Relaxed structures: P-3m1 SiTe2(0001) on I-42d CdSnP2(101)

12 cells of SiTe2(0001) on 4 of CdSnP2(101), with [1-210] along [010]; the film is strained by +4.1% and −1.0% in the plane and −1.4% along its normal. The learned potential PET-MAD placed the film on the substrate, for up to three pairs of terminations. DFT then relaxed up to 6 Å on each side of the interface, with the rest of the substrate held and the rest of the film rigid, and the same atoms of each slab alone.

The interface (40 Cd, 80 P, 24 Si, 40 Sn and 48 Te atoms), relaxed in r2SCAN+rVV10:
232
Lattice="11.823 0 0 0 12.987 0 0 0 51.2" pbc="T T F"
P 2.355 7.151 6.856
P 8.266 7.151 6.856
Cd 2.759 9.719 7.625
Cd 8.67 9.719 7.625
P 1.536 12.006 7.666
P 7.448 12.006 7.666
Cd 5.034 3.222 7.769
Cd 10.945 3.222 7.769
P 3.956 5.86 7.786
P 9.868 5.86 7.786
Sn 3.137 1.017 8.295
Sn 9.049 1.017 8.295
Sn 0.231 7.298 8.464
Sn 6.143 7.298 8.464
P 1.375 2.85 9.075
P 7.287 2.85 9.075
P 4.79 9.378 9.095
P 10.702 9.378 9.095
Sn 0.167 11.456 9.727
Sn 6.078 11.456 9.727
Sn 2.785 4.839 9.877
Sn 8.696 4.839 9.877
P 4.396 0.248 10.402
P 10.308 0.248 10.402
P 1.484 6.83 10.573
P 7.396 6.83 10.573
Cd 3.107 8.804 11.044
Cd 9.019 8.804 11.044
Cd 5.879 2.18 11.142
Cd 11.79 2.18 11.142
P 4.369 4.184 11.746
P 10.28 4.184 11.746
P 1.477 10.684 11.768
P 7.388 10.684 11.768
Cd 0 6.143 12.435
Cd 5.912 6.143 12.435
Cd 2.956 12.637 12.435
Cd 8.867 12.637 12.435
P 1.478 1.631 13.134
P 7.389 1.631 13.134
P 4.434 8.124 13.134
P 10.345 8.124 13.134
Sn 2.956 3.569 13.751
Sn 8.867 3.569 13.751
Sn 0 10.063 13.751
Sn 5.912 10.063 13.751
P 1.524 5.529 14.408
P 7.436 5.529 14.408
P 4.48 12.022 14.408
P 10.392 12.022 14.408
Sn 0 0.995 15.066
Sn 5.912 0.995 15.066
Sn 2.956 7.489 15.066
Sn 8.867 7.489 15.066
P 4.434 2.934 15.683
P 10.345 2.934 15.683
P 1.478 9.427 15.683
P 7.389 9.427 15.683
Cd 0 4.915 16.382
Cd 5.912 4.915 16.382
Cd 2.956 11.408 16.382
Cd 8.867 11.408 16.382
P 1.431 0.381 17.04
P 7.343 0.381 17.04
P 4.387 6.874 17.04
P 10.299 6.874 17.04
Cd 2.956 2.341 17.698
Cd 8.867 2.341 17.698
Cd 0 8.834 17.698
Cd 5.912 8.834 17.698
P 1.478 4.321 18.398
P 7.389 4.321 18.398
P 4.434 10.815 18.398
P 10.345 10.815 18.398
Sn 2.956 6.26 19.014
Sn 8.867 6.26 19.014
Sn 0 12.753 19.014
Sn 5.912 12.753 19.014
P 4.48 1.726 19.672
P 10.392 1.726 19.672
P 1.524 8.22 19.672
P 7.436 8.22 19.672
Sn 0 3.686 20.33
Sn 5.912 3.686 20.33
Sn 2.956 10.179 20.33
Sn 8.867 10.179 20.33
P 4.434 5.625 20.947
P 10.345 5.625 20.947
P 1.478 12.118 20.947
P 7.389 12.118 20.947
Cd 2.956 1.112 21.646
Cd 8.867 1.112 21.646
Cd 0 7.605 21.646
Cd 5.912 7.605 21.646
P 1.431 3.072 22.304
P 7.343 3.072 22.304
P 4.387 9.565 22.304
P 10.299 9.565 22.304
Cd 2.956 5.031 22.962
Cd 8.867 5.031 22.962
Cd 0 11.525 22.962
Cd 5.912 11.525 22.962
P 4.434 0.519 23.661
P 10.345 0.519 23.661
P 1.478 7.012 23.661
P 7.389 7.012 23.661
Sn 0 2.457 24.278
Sn 5.912 2.457 24.278
Sn 2.956 8.951 24.278
Sn 8.867 8.951 24.278
P 4.48 4.417 24.936
P 10.392 4.417 24.936
P 1.524 10.911 24.936
P 7.436 10.911 24.936
Sn 0 6.377 25.594
Sn 5.912 6.377 25.594
Sn 2.956 12.87 25.594
Sn 8.867 12.87 25.594
P 1.478 1.822 26.21
P 7.389 1.822 26.21
P 4.434 8.315 26.21
P 10.345 8.315 26.21
Cd 2.956 3.803 26.909
Cd 8.867 3.803 26.909
Cd 0 10.296 26.909
Cd 5.912 10.296 26.909
P 4.43 12.269 27.533
P 1.424 5.755 27.571
P 7.389 5.797 27.557
P 10.294 12.258 27.591
Cd 11.809 1.253 28.227
Cd 2.916 7.736 28.204
Cd 5.989 1.197 28.265
Cd 8.905 7.759 28.279
P 4.499 3.212 28.814
P 10.322 3.232 28.933
P 1.407 9.67 28.927
P 7.38 9.723 28.953
Sn 2.955 11.569 29.431
Sn 5.952 5.145 29.515
Sn 11.813 5.171 29.564
Sn 8.923 11.6 29.621
P 1.62 0.601 30.121
P 4.515 7.153 30.137
P 7.481 0.597 30.292
P 10.457 7.177 30.286
Sn 2.967 2.652 30.711
Sn 8.812 2.675 30.9
Sn 5.83 9.199 30.876
Sn 0.146 9.111 31.086
P 1.442 4.471 31.51
P 4.143 10.951 31.528
P 7.157 4.434 31.599
Cd 11.591 0.035 31.738
P 10.238 10.91 31.664
Cd 5.546 0.066 31.848
Cd 8.643 6.492 31.902
Cd 3.22 6.223 32.081
P 10.86 2.424 32.404
P 4.592 2.383 32.655
Te 7.094 8.472 33.239
Te 2.615 8.401 34.212
Te 4.972 5.258 34.296
Te 2.989 1.792 34.441
Te 0.797 5.056 34.567
Te 10.636 8.289 34.622
Te 8.893 5.088 34.75
Te 5.059 11.585 34.672
Te 8.729 11.558 34.71
Te 10.658 1.742 34.755
Te 6.965 1.837 34.774
Te 0.969 11.823 34.751
Si 4.269 7.238 35.763
Si 3.025 4.032 35.906
Si 0.789 7.217 36.098
Si 2.939 10.51 36.137
Si 4.951 0.78 36.241
Si 10.847 3.954 36.249
Si 10.755 10.428 36.266
Si 8.692 0.642 36.411
Si 6.91 10.647 36.391
Si 7.109 3.866 36.52
Si 9.018 7.057 36.511
Si 0.947 0.335 36.876
Te 5.027 9.065 37.438
Te 1.122 2.775 37.63
Te 2.873 6.128 37.604
Te 4.898 2.98 37.747
Te 1.004 9.329 37.697
Te 6.916 6.132 37.762
Te 10.935 6.087 37.935
Te 8.814 9.345 37.858
Te 8.991 2.811 37.973
Te 3.115 12.501 37.951
Te 6.775 12.634 38.017
Te 10.721 12.464 38.081
Te 2.986 1.772 41.316
Te 6.927 1.772 41.316
Te 10.868 1.772 41.316
Te 1.016 5.019 41.316
Te 4.957 5.019 41.316
Te 8.898 5.019 41.316
Te 2.986 8.266 41.316
Te 6.927 8.266 41.316
Te 10.868 8.266 41.316
Te 1.016 11.513 41.316
Te 4.957 11.513 41.316
Te 8.898 11.513 41.316
Si 1.009 0.719 42.93
Si 4.95 0.719 42.93
Si 8.891 0.719 42.93
Si 2.979 3.966 42.93
Si 6.92 3.966 42.93
Si 10.861 3.966 42.93
Si 1.009 7.213 42.93
Si 4.95 7.213 42.93
Si 8.891 7.213 42.93
Si 2.979 10.46 42.93
Si 6.92 10.46 42.93
Si 10.861 10.46 42.93
Te 1.015 2.895 44.519
Te 4.956 2.895 44.519
Te 8.897 2.895 44.519
Te 2.986 6.141 44.519
Te 6.927 6.141 44.519
Te 10.868 6.141 44.519
Te 1.015 9.388 44.519
Te 4.956 9.388 44.519
Te 8.897 9.388 44.519
Te 2.986 12.635 44.519
Te 6.927 12.635 44.519
Te 10.868 12.635 44.519

The strained slab of P-3m1 SiTe2(0001) alone (24 Si and 48 Te atoms), relaxed in r2SCAN+rVV10:
72
Lattice="11.823 0 0 0 12.987 0 0 0 23.04" pbc="T T F"
Te 3.003 1.676 6.555
Te 6.945 1.676 6.556
Te 10.887 1.676 6.555
Te 1.034 4.924 6.555
Te 4.975 4.923 6.556
Te 8.914 4.923 6.555
Te 3.006 8.171 6.555
Te 6.946 8.172 6.555
Te 10.887 8.17 6.554
Te 1.034 11.415 6.554
Te 4.975 11.418 6.556
Te 8.916 11.417 6.555
Si 1.034 0.622 8.154
Si 4.974 0.625 8.154
Si 8.916 0.624 8.154
Si 3.004 3.87 8.153
Si 6.944 3.87 8.154
Si 10.886 3.871 8.153
Si 1.035 7.119 8.153
Si 4.976 7.118 8.154
Si 8.917 7.119 8.154
Si 3.005 10.365 8.154
Si 6.946 10.366 8.153
Si 10.886 10.364 8.154
Te 1.033 2.819 9.75
Te 3.005 6.067 9.749
Te 4.973 2.821 9.752
Te 8.914 2.821 9.751
Te 6.945 6.067 9.752
Te 10.887 6.068 9.751
Te 1.034 9.315 9.751
Te 4.976 9.315 9.751
Te 8.914 9.316 9.752
Te 3.004 12.562 9.752
Te 6.944 12.562 9.75
Te 10.885 12.561 9.752
Te 2.991 1.759 13.111
Te 6.932 1.759 13.111
Te 10.873 1.759 13.111
Te 1.02 5.005 13.111
Te 4.962 5.005 13.111
Te 8.902 5.005 13.111
Te 2.991 8.252 13.111
Te 6.932 8.252 13.111
Te 10.873 8.252 13.111
Te 1.02 11.499 13.111
Te 4.962 11.499 13.111
Te 8.902 11.499 13.111
Si 1.014 0.705 14.725
Si 4.955 0.705 14.725
Si 8.896 0.705 14.725
Si 2.984 3.952 14.725
Si 6.925 3.952 14.725
Si 10.866 3.952 14.725
Si 1.014 7.199 14.725
Si 4.955 7.199 14.725
Si 8.896 7.199 14.725
Si 2.984 10.446 14.725
Si 6.925 10.446 14.725
Si 10.866 10.446 14.725
Te 1.02 2.881 16.313
Te 4.961 2.881 16.313
Te 8.902 2.881 16.313
Te 2.991 6.128 16.313
Te 6.932 6.128 16.313
Te 10.873 6.128 16.313
Te 1.02 9.374 16.313
Te 4.961 9.374 16.313
Te 8.902 9.374 16.313
Te 2.991 12.621 16.313
Te 6.932 12.621 16.313
Te 10.873 12.621 16.313

The interface (40 Cd, 80 P, 24 Si, 40 Sn and 48 Te atoms), relaxed in r2SCAN+rVV10:
232
Lattice="11.823 0 0 0 12.987 0 0 0 51.84" pbc="T T F"
P 1.097 8.113 6.735
P 7.008 8.113 6.735
Cd 2.901 6.565 7.191
Cd 8.813 6.565 7.191
Cd 2.492 9.853 7.978
Cd 8.403 9.853 7.978
P 1.277 12.086 8.166
P 7.188 12.086 8.166
P 4.625 5.204 8.272
P 10.537 5.204 8.272
Sn 0.013 7.31 8.859
Sn 5.924 7.31 8.859
P 1.445 2.951 9.28
P 7.356 2.951 9.28
Sn 2.622 0.808 9.354
Sn 8.534 0.808 9.354
P 4.441 9.287 9.529
P 10.353 9.287 9.529
Sn 2.991 4.752 10.175
Sn 8.902 4.752 10.175
Sn 5.848 11.264 10.157
Sn 11.76 11.264 10.157
P 1.492 6.703 10.825
P 7.403 6.703 10.825
P 4.498 0.296 10.862
P 10.409 0.296 10.862
Cd 0.086 2.338 11.437
Cd 5.998 2.338 11.437
Cd 2.928 8.699 11.528
Cd 8.84 8.699 11.528
P 1.413 10.689 12.139
P 7.325 10.689 12.139
P 4.399 4.187 12.175
P 10.31 4.187 12.175
Cd 0 6.143 12.816
Cd 5.912 6.143 12.816
Cd 2.956 12.637 12.816
Cd 8.867 12.637 12.816
P 1.478 1.631 13.515
P 7.389 1.631 13.515
P 4.434 8.124 13.515
P 10.345 8.124 13.515
Sn 2.956 3.569 14.131
Sn 8.867 3.569 14.131
Sn 0 10.063 14.131
Sn 5.912 10.063 14.131
P 1.524 5.529 14.789
P 7.436 5.529 14.789
P 4.48 12.022 14.789
P 10.392 12.022 14.789
Sn 0 0.995 15.447
Sn 5.912 0.995 15.447
Sn 2.956 7.489 15.447
Sn 8.867 7.489 15.447
P 4.434 2.934 16.064
P 10.345 2.934 16.064
P 1.478 9.427 16.064
P 7.389 9.427 16.064
Cd 0 4.915 16.763
Cd 5.912 4.915 16.763
Cd 2.956 11.408 16.763
Cd 8.867 11.408 16.763
P 1.431 0.381 17.421
P 7.343 0.381 17.421
P 4.387 6.874 17.421
P 10.299 6.874 17.421
Cd 2.956 2.341 18.079
Cd 8.867 2.341 18.079
Cd 0 8.834 18.079
Cd 5.912 8.834 18.079
P 1.478 4.321 18.778
P 7.389 4.321 18.778
P 4.434 10.815 18.778
P 10.345 10.815 18.778
Sn 2.956 6.26 19.395
Sn 8.867 6.26 19.395
Sn 0 12.753 19.395
Sn 5.912 12.753 19.395
P 4.48 1.726 20.053
P 10.392 1.726 20.053
P 1.524 8.22 20.053
P 7.436 8.22 20.053
Sn 0 3.686 20.711
Sn 5.912 3.686 20.711
Sn 2.956 10.179 20.711
Sn 8.867 10.179 20.711
P 4.434 5.625 21.327
P 10.345 5.625 21.327
P 1.478 12.118 21.327
P 7.389 12.118 21.327
Cd 2.956 1.112 22.027
Cd 8.867 1.112 22.027
Cd 0 7.605 22.027
Cd 5.912 7.605 22.027
P 1.431 3.072 22.685
P 7.343 3.072 22.685
P 4.387 9.565 22.685
P 10.299 9.565 22.685
Cd 2.956 5.031 23.343
Cd 8.867 5.031 23.343
Cd 0 11.525 23.343
Cd 5.912 11.525 23.343
P 4.434 0.519 24.042
P 10.345 0.519 24.042
P 1.478 7.012 24.042
P 7.389 7.012 24.042
Sn 0 2.457 24.659
Sn 5.912 2.457 24.659
Sn 2.956 8.951 24.659
Sn 8.867 8.951 24.659
P 4.48 4.417 25.316
P 10.392 4.417 25.316
P 1.524 10.911 25.316
P 7.436 10.911 25.316
Sn 0 6.377 25.974
Sn 5.912 6.377 25.974
Sn 2.956 12.87 25.974
Sn 8.867 12.87 25.974
P 1.478 1.822 26.591
P 7.389 1.822 26.591
P 4.434 8.315 26.591
P 10.345 8.315 26.591
Cd 2.956 3.803 27.29
Cd 8.867 3.803 27.29
Cd 0 10.296 27.29
Cd 5.912 10.296 27.29
P 1.457 5.795 27.922
P 7.335 5.763 27.924
P 10.308 12.258 27.948
P 4.355 12.246 27.978
Cd 0.076 1.174 28.636
Cd 5.878 1.224 28.588
Cd 8.95 7.612 28.677
Cd 3.036 7.667 28.691
P 10.451 3.191 29.189
P 7.458 9.661 29.243
P 4.42 3.199 29.324
P 1.558 9.725 29.275
Sn 0.012 5.201 29.889
Sn 5.884 5.195 29.9
Sn 8.848 11.67 29.912
Sn 2.951 11.713 30.021
P 7.383 0.613 30.581
P 1.473 0.652 30.75
P 4.375 7 30.846
P 10.296 6.989 30.839
Sn 5.582 9.131 30.753
Sn 11.499 9.133 30.755
Sn 8.805 2.687 31.006
Sn 2.867 2.739 31.281
P 7.792 4.919 31.519
P 1.714 4.924 31.734
P 10.092 10.81 31.924
P 4.244 10.814 31.992
Cd 5.81 12.786 32.448
Cd 11.453 12.916 32.401
P 4.66 2.086 32.996
P 10.222 2.155 33.011
Cd 6.452 3.846 33.291
Cd 11.767 4.178 33.301
Te 8.675 2.319 34.948
Te 6.661 11.976 35.143
Te 2.65 11.966 35.234
Te 10.754 11.977 35.262
Te 0.874 2.332 35.448
Te 0.75 8.712 35.354
Te 4.685 8.666 35.366
Te 8.619 8.703 35.36
Te 4.582 2.291 35.463
Te 10.613 5.628 35.483
Te 2.756 5.548 35.56
Te 6.621 5.444 35.712
Si 8.705 0.087 36.633
Si 4.612 12.977 36.721
Si 0.789 0.071 36.947
Si 2.697 9.84 36.88
Si 6.647 9.78 36.875
Si 10.622 9.817 36.91
Si 10.74 3.435 37.007
Si 0.784 6.674 37.08
Si 2.588 3.435 37.176
Si 4.59 6.698 37.183
Si 8.631 6.769 37.225
Si 6.648 3.758 37.703
Te 6.722 1.264 38.219
Te 8.594 11.031 38.347
Te 10.547 1.193 38.371
Te 4.718 10.967 38.411
Te 2.756 1.143 38.517
Te 0.744 10.947 38.492
Te 10.632 7.795 38.63
Te 0.695 4.498 38.695
Te 2.687 7.822 38.654
Te 6.64 7.793 38.66
Te 8.8 4.543 38.773
Te 4.551 4.543 38.881
Te 0.75 2.291 42.083
Te 4.691 2.291 42.083
Te 8.633 2.291 42.083
Te 2.721 5.538 42.083
Te 6.662 5.538 42.083
Te 10.603 5.538 42.083
Te 0.75 8.784 42.083
Te 4.691 8.784 42.083
Te 8.633 8.784 42.083
Te 2.721 12.031 42.083
Te 6.662 12.031 42.083
Te 10.603 12.031 42.083
Si 0.744 0.097 43.697
Si 4.685 0.097 43.697
Si 8.626 0.097 43.697
Si 2.714 3.344 43.697
Si 6.655 3.344 43.697
Si 10.596 3.344 43.697
Si 0.744 6.591 43.697
Si 4.685 6.591 43.697
Si 8.626 6.591 43.697
Si 2.714 9.838 43.697
Si 6.655 9.838 43.697
Si 10.596 9.838 43.697
Te 2.721 1.169 45.286
Te 6.662 1.169 45.286
Te 10.603 1.169 45.286
Te 0.75 4.415 45.286
Te 4.691 4.415 45.286
Te 8.632 4.415 45.286
Te 2.721 7.662 45.286
Te 6.662 7.662 45.286
Te 10.603 7.662 45.286
Te 0.75 10.909 45.286
Te 4.691 10.909 45.286
Te 8.632 10.909 45.286
